Relaxed crystal structures

La2SbO5 (Immm), relaxed in r2SCAN+rVV10:
{"group": "Immm", "cell": {"a": 4.038, "b": 5.676, "c": 10.987}, "sites": [["La", "4i", 0, 0, 0.3207], ["Sb", "2a", 0, 0, 0], ["O", "2b", 0, 0.5, 0.5], ["O", "8l", 0, 0.2499, 0.1483]]}

La2SbO5 (P21), relaxed in r2SCAN+rVV10:
{"group": "P2_1", "cell": {"a": 7.867, "b": 5.577, "c": 11.787, "beta": 106.19}, "sites": [["Sb", "2a", 0.0027, 0, 0.7475], ["Sb", "2a", 0.5263, -0.0018, 0.7663], ["La", "2a", 0.1561, 0.0453, 0.0609], ["La", "2a", 0.6508, 0.018, 0.1015], ["La", "2a", 0.8375, -0.0536, 0.4263], ["La", "2a", 0.3454, 0.0087, 0.3859], ["O", "2a", 0.2387, 0.1456, 0.7514], ["O", "2a", 0.7773, 0.8389, 0.7625], ["O", "2a", 1.0018, 0.2468, 0.8728], ["O", "2a", -0.0067, 0.7586, 0.622], ["O", "2a", 0.1061, 0.784, 0.8831], ["O", "2a", 0.8916, 0.2208, 0.6135], ["O", "2a", 0.6083, 0.276, 0.9059], ["O", "2a", 0.4135, 0.6589, 0.7013], ["O", "2a", 0.5813, 0.8038, 0.9181], ["O", "2a", 0.4037, 0.2962, 0.5186]]}

La2SbO5 (P-1), relaxed in r2SCAN+rVV10:
{"group": "P-1", "cell": {"a": 13.371, "b": 10.604, "c": 7.856, "alpha": 100.53, "beta": 89.9, "gamma": 67.97}, "sites": [["Sb", "2i", 0.1361, 0.0185, 0.1279], ["Sb", "2i", 0.1373, 0.0167, 0.632], ["Sb", "2i", 0.3839, 0.3181, 0.2047], ["Sb", "2i", 0.3808, 0.3224, 0.7043], ["La", "2i", 0.8592, 0.3616, 0.2152], ["La", "2i", 0.8569, 0.3641, 0.7173], ["La", "2i", 0.1189, 0.3274, 0.9564], ["La", "2i", 0.1167, 0.3264, 0.4575], ["La", "2i", 0.3774, -0.0006, 0.8717], ["La", "2i", 0.3782, -0.0196, 0.3726], ["La", "2i", 0.3735, 0.672, 0.0405], ["La", "2i", 0.3827, 0.6553, 0.5415], ["O", "2i", 0.5452, 0.2602, 0.1862], ["O", "2i", 0.5424, 0.2694, 0.6965], ["O", "2i", 0.4203, 0.113, 0.1809], ["O", "2i", 0.4136, 0.1204, 0.6253], ["O", "2i", 0.3607, 0.5158, 0.223], ["O", "2i", 0.357, 0.5203, 0.7814], ["O", "2i", 0.2266, 0.3664, 0.2253], ["O", "2i", 0.2234, 0.372, 0.7104], ["O", "2i", 0.3827, 0.2707, 0.9418], ["O", "2i", 0.3969, 0.3581, 0.4639], ["O", "2i", 0.3015, 0.9305, 0.1027], ["O", "2i", 0.3048, 0.9183, 0.6104], ["O", "2i", 0.1955, 0.7358, 0.0585], ["O", "2i", 0.2098, 0.7138, 0.5517], ["O", "2i", 0.0634, 0.231, 0.1822], ["O", "2i", 0.0613, 0.2282, 0.6832], ["O", "2i", 0.18, 0.0659, 0.8888], ["O", "2i", 0.1782, 0.0585, 0.3926], ["O", "2i", 0.9293, 0.4335, 0.9829], ["O", "2i", 0.9307, 0.4312, 0.4836]]}

La2SbO5 (P-1), relaxed in r2SCAN+rVV10:
{"group": "P-1", "cell": {"a": 6.726, "b": 20.664, "c": 7.915, "alpha": 78.97, "beta": 72.91, "gamma": 76.57}, "sites": [["Sb", "2i", 0.2347, 0.0554, 0.1636], ["Sb", "2i", 0.2384, 0.0544, 0.6627], ["Sb", "2i", 0.4705, 0.2851, 0.9884], ["Sb", "2i", 0.4673, 0.2856, 0.4919], ["La", "2i", 0.6085, 0.1307, 0.2809], ["La", "2i", 0.6185, 0.1247, 0.7845], ["La", "2i", 0.034, 0.2082, 0.8861], ["La", "2i", 0.0165, 0.2064, 0.3935], ["La", "2i", 0.9113, 0.3738, 0.0858], ["La", "2i", 0.9158, 0.3745, 0.5833], ["La", "2i", 0.2972, 0.4658, 0.6938], ["La", "2i", 0.2944, 0.4661, 0.1923], ["O", "2i", 0.7556, 0.3122, 0.8909], ["O", "2i", 0.7496, 0.313, 0.4212], ["O", "2i", 0.6541, 0.1931, 0.9842], ["O", "2i", 0.6472, 0.1927, 0.4976], ["O", "2i", 0.1854, 0.2534, 0.0905], ["O", "2i", 0.1847, 0.254, 0.5634], ["O", "2i", 0.3173, 0.3771, 0.9827], ["O", "2i", 0.3149, 0.3778, 0.4817], ["O", "2i", 0.4975, 0.2676, 0.2419], ["O", "2i", 0.4306, 0.265, 0.7601], ["O", "2i", 0.5327, 0.0676, 1.0858], ["O", "2i", 0.534, 0.0676, 0.5798], ["O", "2i", -0.0172, 0.1346, 0.1838], ["O", "2i", -0.0103, 0.1346, 0.6882], ["O", "2i", 0.2583, 0.095, 0.8888], ["O", "2i", 0.2512, 0.0946, 0.3889], ["O", "2i", 0.9708, 0.4293, 0.7963], ["O", "2i", 0.9684, 0.4297, 0.2895], ["O", "2i", 0.3409, 0.5297, 0.9], ["O", "2i", 0.3375, 0.5283, 0.4014]]}

La2SbO5 (P-1), relaxed in r2SCAN+rVV10:
{"group": "P-1", "cell": {"a": 5.731, "b": 8.75, "c": 12.484, "alpha": 65.57, "beta": 87.93, "gamma": 66.49}, "sites": [["Sb", "2i", 0.0322, 0.8973, 0.9073], ["Sb", "2i", 0.4659, 0.1085, 0.5885], ["La", "2i", 0.3927, 0.2584, 0.878], ["La", "2i", 0.6545, 0.6063, 0.8622], ["La", "2i", 0.788, 0.4118, 0.6299], ["La", "2i", 0.1092, 0.7499, 0.626], ["O", "2i", 0.1886, 0.0362, 0.9523], ["O", "2i", 0.8618, 0.7295, 0.951], ["O", "2i", 0.3598, 0.6752, 0.0102], ["O", "2i", 0.1962, 0.8479, 0.7773], ["O", "2i", 0.7588, 0.1281, 0.7951], ["O", "2i", 0.2977, -0.0234, 0.5212], ["O", "2i", 0.1236, 0.3145, 0.5103], ["O", "2i", 0.5906, 0.3147, 0.5162], ["O", "2i", -0.0087, 0.5026, 0.7543], ["O", "2i", 0.4812, 0.5128, 0.742]]}

La2SbO5 (P-1), relaxed in r2SCAN+rVV10:
{"group": "P-1", "cell": {"a": 7.618, "b": 17.041, "c": 7.733, "alpha": 83.44, "beta": 90, "gamma": 90.08}, "sites": [["Sb", "2i", 0.7507, 0.0275, 0.1185], ["Sb", "2i", 0.7561, 0.0278, 0.617], ["Sb", "2i", 0.7456, 0.3383, 0.0401], ["Sb", "2i", 0.7453, 0.3382, 0.5406], ["La", "2i", 0.938, 0.1877, 0.3267], ["La", "2i", 0.4599, 0.152, 0.3373], ["La", "2i", 0.5604, 0.1828, 0.8282], ["La", "2i", 0.0371, 0.1571, 0.836], ["La", "2i", 0.2612, 0.3319, 0.043], ["La", "2i", 0.2602, 0.3322, 0.5414], ["La", "2i", 0.9539, 0.4863, 0.2536], ["La", "2i", 0.5517, 0.4859, 0.754], ["O", "2i", 0.9715, 0.0949, 0.1174], ["O", "2i", 0.9756, 0.0929, 0.5841], ["O", "2i", 0.5263, 0.0889, 0.0851], ["O", "2i", 0.5287, 0.0905, 0.6188], ["O", "2i", 0.7286, 0.0741, 0.356], ["O", "2i", 0.7764, 0.0727, 0.8562], ["O", "2i", 0.9365, 0.2615, 1.0191], ["O", "2i", 0.9316, 0.2593, 0.6008], ["O", "2i", 0.9097, 0.4261, 0.9787], ["O", "2i", 0.9146, 0.4241, 0.5584], ["O", "2i", 0.5699, 0.2543, 0.1039], ["O", "2i", 0.5655, 0.2559, 0.5186], ["O", "2i", 0.5528, 0.4162, 0.0565], ["O", "2i", 0.5555, 0.4174, 0.4855], ["O", "2i", 0.8249, 0.3393, 0.2901], ["O", "2i", 0.6632, 0.3349, 0.7913], ["O", "2i", 0.2196, 0.2395, 0.3155], ["O", "2i", 0.2246, 0.4152, 0.2716], ["O", "2i", 0.2847, 0.2396, 0.8156], ["O", "2i", 0.2736, 0.4177, 0.7708]]}

La2SbO5 (P-1), relaxed in r2SCAN+rVV10:
{"group": "P-1", "cell": {"a": 7.504, "b": 11.899, "c": 7.776, "alpha": 89.62, "beta": 61.65, "gamma": 59.07}, "sites": [["Sb", "2i", 0.0022, 0.1764, 0.2491], ["Sb", "2i", -0.0371, 0.1873, 0.7655], ["La", "2i", 0.0084, 0.4815, 0.2452], ["La", "2i", 0.4936, 0.8518, 0.712], ["La", "2i", 0.4592, 0.8531, 0.2337], ["La", "2i", 0.5249, 0.4758, 0.2399], ["O", "2i", 0.1565, 0.1228, 0.4149], ["O", "2i", 0.8489, 0.2208, 0.0796], ["O", "2i", 0.225, 0.2375, 0.1154], ["O", "2i", 0.7663, 0.1301, 0.4108], ["O", "2i", 0.7543, 0.3777, 0.4093], ["O", "2i", 0.2689, 0.9898, 0.0514], ["O", "2i", 0.2963, 0.1277, 0.6762], ["O", "2i", 0.802, 0.3895, 0.8296], ["O", "2i", 0.2937, 0.4012, 0.8532], ["O", "2i", 0.2752, 0.3857, 0.3842]]}

La2SbO5 (P-1), relaxed in r2SCAN+rVV10:
{"group": "P-1", "cell": {"a": 7.659, "b": 11.921, "c": 7.753, "alpha": 88.75, "beta": 63.28, "gamma": 122.4}, "sites": [["Sb", "2i", -0.0116, 0.1764, 0.2512], ["Sb", "2i", 0.9352, 0.1549, 0.7553], ["La", "2i", 0.022, 0.4937, 0.2452], ["La", "2i", 0.442, 0.1786, 0.7364], ["La", "2i", 0.5035, 0.1609, 0.226], ["La", "2i", 0.4811, 0.4763, 0.2611], ["O", "2i", 0.1146, 0.2309, 0.4353], ["O", "2i", 0.8212, 0.1072, 0.0932], ["O", "2i", 0.2307, 0.391, 0.1002], ["O", "2i", 0.7762, 0.974, 0.418], ["O", "2i", 0.7503, 0.2183, 0.399], ["O", "2i", 0.2717, 0.1772, 0.0754], ["O", "2i", 0.2647, 0.3094, 0.6839], ["O", "2i", 0.7625, 0.2415, 0.8297], ["O", "2i", 0.2745, 0.6035, 0.8514], ["O", "2i", 0.2625, 0.5673, 0.399]]}

La2SbO5 (P21/c), no spin, relaxed in r2SCAN+rVV10:
{"group": "P2_1/c", "cell": {"a": 11.787, "b": 10.864, "c": 7.762, "beta": 89.43}, "sites": [["Sb", "4e", 0.1734, -0.0062, 0.2494], ["Sb", "4e", 0.1682, 0.9719, 0.7537], ["La", "4e", 0.4835, 0.0091, 0.2508], ["La", "4e", 0.0132, 0.2504, 0.9334], ["La", "4e", 0.3149, 0.2346, 0.5179], ["La", "4e", 0.6521, 0.2407, 0.9897], ["O", "4e", 0.1611, 0.0731, 0.4809], ["O", "4e", 0.1671, 0.9107, 0.0121], ["O", "4e", 0.305, 0.1129, 0.2266], ["O", "4e", 0.0624, 0.8628, 0.3151], ["O", "4e", 0.3021, 0.8763, 0.2839], ["O", "4e", 0.0759, 0.1294, 0.1641], ["O", "4e", 0.2085, 0.1402, 0.8134], ["O", "4e", 0.3237, 0.9005, 0.7376], ["O", "4e", 0.4877, 0.1308, 0.9747], ["O", "4e", 0.481, 0.1278, 0.5212]]}

La2SbO5 (P-1), relaxed in r2SCAN+rVV10:
{"group": "P-1", "cell": {"a": 6.761, "b": 12.352, "c": 7.816, "alpha": 73.3, "beta": 94.79, "gamma": 56.77}, "sites": [["Sb", "2i", 0.0064, 0.1806, 0.1687], ["Sb", "2i", 0.9625, 0.1789, 0.6447], ["La", "1c", 0, 0.5, 0], ["La", "1g", 0, 0.5, 0.5], ["La", "2i", 0.4436, 0.8596, 0.0383], ["La", "2i", 0.4812, 0.8488, 0.5672], ["La", "2i", 0.4718, 0.5248, 0.2365], ["O", "2i", 0.1557, 0.1404, 0.4386], ["O", "2i", 0.8451, 0.2154, 0.9085], ["O", "2i", 0.2443, 0.2252, 0.121], ["O", "2i", 0.7619, 0.1481, 0.2427], ["O", "2i", 0.7662, 0.3904, 0.0882], ["O", "2i", 0.255, 0.9804, 0.2342], ["O", "2i", 0.2826, 0.1009, 0.8003], ["O", "2i", 0.7975, 0.3853, 0.545], ["O", "2i", 0.2865, 0.3887, 0.7973], ["O", "2i", 0.2841, 0.3967, 0.3186]]}

La2SbO5 (P-1), relaxed in r2SCAN+rVV10:
{"group": "P-1", "cell": {"a": 7.488, "b": 10.505, "c": 7.779, "alpha": 99.18, "beta": 61.79, "gamma": 76.65}, "sites": [["Sb", "2i", 0.09, 0.1793, 0.2506], ["Sb", "2i", 0.0544, 0.1917, 0.7723], ["La", "2i", 0.2657, 0.4753, 0.2355], ["La", "2i", 0.4175, 0.8562, 0.714], ["La", "2i", 0.3803, 0.8556, 0.2375], ["La", "2i", 0.7444, 0.4831, 0.2521], ["O", "2i", 0.2176, 0.1225, 0.4159], ["O", "2i", 0.956, 0.2277, 0.0828], ["O", "2i", 0.3526, 0.2322, 0.1129], ["O", "2i", 0.8302, 0.1334, 0.4113], ["O", "2i", 0.9486, 0.3794, 0.4071], ["O", "2i", 0.2557, 0.9922, 0.0544], ["O", "2i", 0.3594, 0.1236, 0.68], ["O", "2i", 1.0048, 0.3917, 0.829], ["O", "2i", 0.4876, 0.3995, 0.8497], ["O", "2i", 0.4664, 0.384, 0.3885]]}

La2SbO5 (P-1), relaxed in r2SCAN+rVV10:
{"group": "P-1", "cell": {"a": 9.389, "b": 6.17, "c": 8.086, "alpha": 91.27, "beta": 98.74, "gamma": 89.1}, "sites": [["Sb", "2i", 0.1571, 0.2246, 0.31], ["Sb", "2i", 0.1448, 0.2564, 0.8022], ["La", "2i", 0.1881, 0.7438, 0.044], ["La", "2i", 0.1844, 0.748, 0.5565], ["La", "2i", 0.4511, 0.2296, 0.1258], ["La", "2i", 0.4583, 0.267, 0.6266], ["O", "2i", 0.1866, 0.1266, 0.0822], ["O", "2i", 0.1612, 0.3401, 0.5506], ["O", "2i", 0.0575, -0.0447, 0.341], ["O", "2i", 0.2601, 0.4981, 0.2742], ["O", "2i", -0.0348, 0.3439, 0.2273], ["O", "2i", 0.3384, 0.0533, 0.3952], ["O", "2i", 0.3162, 0.4551, 0.8858], ["O", "2i", 0.2766, 0.0047, 0.7765], ["O", "2i", 0.4268, 0.8365, 0.1024], ["O", "2i", 0.4277, 0.6473, 0.6086]]}

La2SbO5 (P21/c), relaxed in r2SCAN+rVV10:
{"group": "P2_1/n", "cell": {"a": 6.696, "b": 18.605, "c": 7.877, "beta": 92.14}, "sites": [["Sb", "4e", 0.6046, 0.1651, 0.1219], ["Sb", "4e", 0.6091, 0.1689, 0.6178], ["La", "4e", 0.136, 0.166, 0.8828], ["La", "4e", 0.0783, 0.171, 0.3731], ["La", "4e", 0.7599, 0.0216, 0.8745], ["La", "4e", 0.7553, 0.0157, 0.3738], ["O", "4e", 0.5194, 0.1787, 0.8772], ["O", "4e", 0.7149, 0.1536, 0.3607], ["O", "4e", 0.3271, 0.1897, 0.1777], ["O", "4e", 0.8796, 0.1362, 0.0665], ["O", "4e", 0.6832, 0.2676, 0.1267], ["O", "4e", 0.5348, 0.0616, 0.1198], ["O", "4e", 0.5078, 0.0698, 0.6133], ["O", "4e", 0.872, 0.1282, 0.6745], ["O", "4e", 0.1313, 0.042, 0.877], ["O", "4e", 0.1119, 0.0477, 0.3755]]}

La2SbO5 (Pc), relaxed in r2SCAN+rVV10:
{"group": "Pc", "cell": {"a": 9.413, "b": 6.167, "c": 8.063, "beta": 98.19}, "sites": [["Sb", "2a", 0.157, 0.9866, 0.31], ["Sb", "2a", 0.8634, 0.4917, 0.1892], ["La", "2a", 0.2018, 0.4975, 0.049], ["La", "2a", 0.4679, 0.9748, 0.1228], ["La", "2a", 0.8261, 0.0072, 0.9516], ["La", "2a", 0.5672, 0.5194, 0.8709], ["O", "2a", 0.1746, 0.1071, 0.5665], ["O", "2a", 0.0495, 0.7408, 0.3821], ["O", "2a", 0.2651, 0.256, 0.2824], ["O", "2a", 0.9703, 0.1073, 0.2315], ["O", "2a", 0.3306, 0.8073, 0.3842], ["O", "2a", 0.693, 0.2958, 0.0975], ["O", "2a", 0.7327, 0.7485, 0.2171], ["O", "2a", 0.8205, 0.385, 0.4148], ["O", "2a", 0.4394, 0.5882, 0.1031], ["O", "2a", 0.5774, 0.9067, 0.8864]]}

La4BiSbO10 (P-1), no spin, relaxed in r2SCAN+rVV10:
{"group": "P-1", "cell": {"a": 7.565, "b": 11.764, "c": 7.845, "alpha": 89.38, "beta": 61.6, "gamma": 59.25}, "sites": [["Sb", "2i", 0.0006, 0.1729, 0.2495], ["Bi", "2i", -0.0361, 0.1767, 0.7581], ["La", "2i", 0.0094, 0.4825, 0.2458], ["La", "2i", 0.4916, 0.8528, 0.7107], ["La", "2i", 0.4732, 0.8496, 0.2296], ["La", "2i", 0.5277, 0.4735, 0.2387], ["O", "2i", 0.1657, 0.1178, 0.4035], ["O", "2i", 0.838, 0.2166, 0.0924], ["O", "2i", 0.2149, 0.2381, 0.112], ["O", "2i", 0.7778, 0.1173, 0.4103], ["O", "2i", 0.7534, 0.3737, 0.4148], ["O", "2i", 0.266, 0.9827, 0.0542], ["O", "2i", 0.3053, 0.1229, 0.6732], ["O", "2i", 0.7861, 0.3974, 0.8384], ["O", "2i", 0.2914, 0.4015, 0.8498], ["O", "2i", 0.2718, 0.3843, 0.3879]]}

La4BiSbO10 (P-1), no spin, relaxed in r2SCAN+rVV10:
{"group": "P-1", "cell": {"a": 9.413, "b": 6.145, "c": 8.232, "alpha": 90.17, "beta": 99.74, "gamma": 89.04}, "sites": [["Sb", "2i", 0.1586, 0.2304, 0.3034], ["Bi", "2i", 0.1428, 0.2542, 0.7992], ["La", "2i", 0.1985, 0.7462, 0.0367], ["La", "2i", 0.184, 0.7496, 0.5558], ["La", "2i", 0.4597, 0.2367, 0.1274], ["La", "2i", 0.4596, 0.2638, 0.6233], ["O", "2i", 0.1779, 0.1326, 0.0776], ["O", "2i", 0.1641, 0.3441, 0.5353], ["O", "2i", 0.054, -0.0363, 0.3389], ["O", "2i", 0.2645, 0.4994, 0.2636], ["O", "2i", -0.0339, 0.3608, 0.2235], ["O", "2i", 0.3372, 0.0527, 0.3908], ["O", "2i", 0.3293, 0.4713, 0.8915], ["O", "2i", 0.285, -0.0192, 0.7756], ["O", "2i", 0.4302, 0.8458, 0.1057], ["O", "2i", 0.4257, 0.6442, 0.6019]]}

La2SbO5 (Pnma), relaxed in r2SCAN+rVV10:
{"group": "Pnma", "cell": {"a": 10.028, "b": 7.38, "c": 13.18}, "sites": [["La", "4c", 0.0029, 0.25, 0.0832], ["La", "4c", 0.2649, 0.25, 0.875], ["La", "8d", 0.1364, 0.0023, 0.6155], ["Sb", "4c", 0.1607, 0.25, 0.3455], ["Sb", "4c", 0.4347, 0.25, 0.6647], ["O", "4c", 0.0395, 0.25, 0.7065], ["O", "4c", 0.2382, 0.25, 0.0586], ["O", "4c", 0.3135, 0.25, 0.5459], ["O", "4c", 0.4801, 0.25, 0.2156], ["O", "8d", 0.057, 0.0701, 0.8994], ["O", "8d", 0.1075, 0.0433, 0.4348], ["O", "8d", 0.1798, 0.5585, 0.2263]]}

La4BiSbO10 (P21), no spin, relaxed in r2SCAN+rVV10:
{"group": "P2_1", "cell": {"a": 7.405, "b": 5.862, "c": 11.669, "beta": 107.46}, "sites": [["La", "2a", 0.0874, -0.0031, 0.4249], ["La", "2a", 0.1429, 0.0071, 0.1271], ["La", "2a", 0.1525, 0, 0.779], ["La", "2a", 0.3874, 0.5121, 0.3547], ["Bi", "2a", 0.3593, 0.5088, 0.9741], ["Sb", "2a", 0.389, 0.4968, 0.6837], ["O", "2a", 0.1127, 0.7342, 0.2788], ["O", "2a", 0.1189, 0.2767, 0.2911], ["O", "2a", 0.1562, 0.7576, 0.9635], ["O", "2a", 0.1726, 0.2428, 0.9604], ["O", "2a", 0.2138, 0.2413, 0.6016], ["O", "2a", 0.2145, 0.7234, 0.58], ["O", "2a", 0.219, 0.5262, 0.7859], ["O", "2a", 0.4566, 0.2431, 0.2155], ["O", "2a", 0.4598, 0.7656, 0.2024], ["O", "2a", 0.4554, 0.9679, 0.4268]]}

La4BiSbO10 (Pnma), no spin, relaxed in r2SCAN+rVV10:
{"group": "Pnma", "cell": {"a": 10.044, "b": 7.338, "c": 13.295}, "sites": [["La", "4c", 0.0055, 0.25, 0.0786], ["La", "4c", 0.2648, 0.25, 0.874], ["La", "8d", 0.1347, 0.0038, 0.612], ["Bi", "4c", 0.1633, 0.25, 0.3351], ["Sb", "4c", 0.4348, 0.25, 0.6645], ["O", "4c", 0.0431, 0.25, 0.7105], ["O", "4c", 0.2373, 0.25, 0.0583], ["O", "4c", 0.3125, 0.25, 0.5467], ["O", "4c", 0.4667, 0.25, 0.2187], ["O", "8d", 0.056, 0.0699, 0.9015], ["O", "8d", 0.1076, 0.0295, 0.4332], ["O", "8d", 0.1793, 0.5553, 0.225]]}
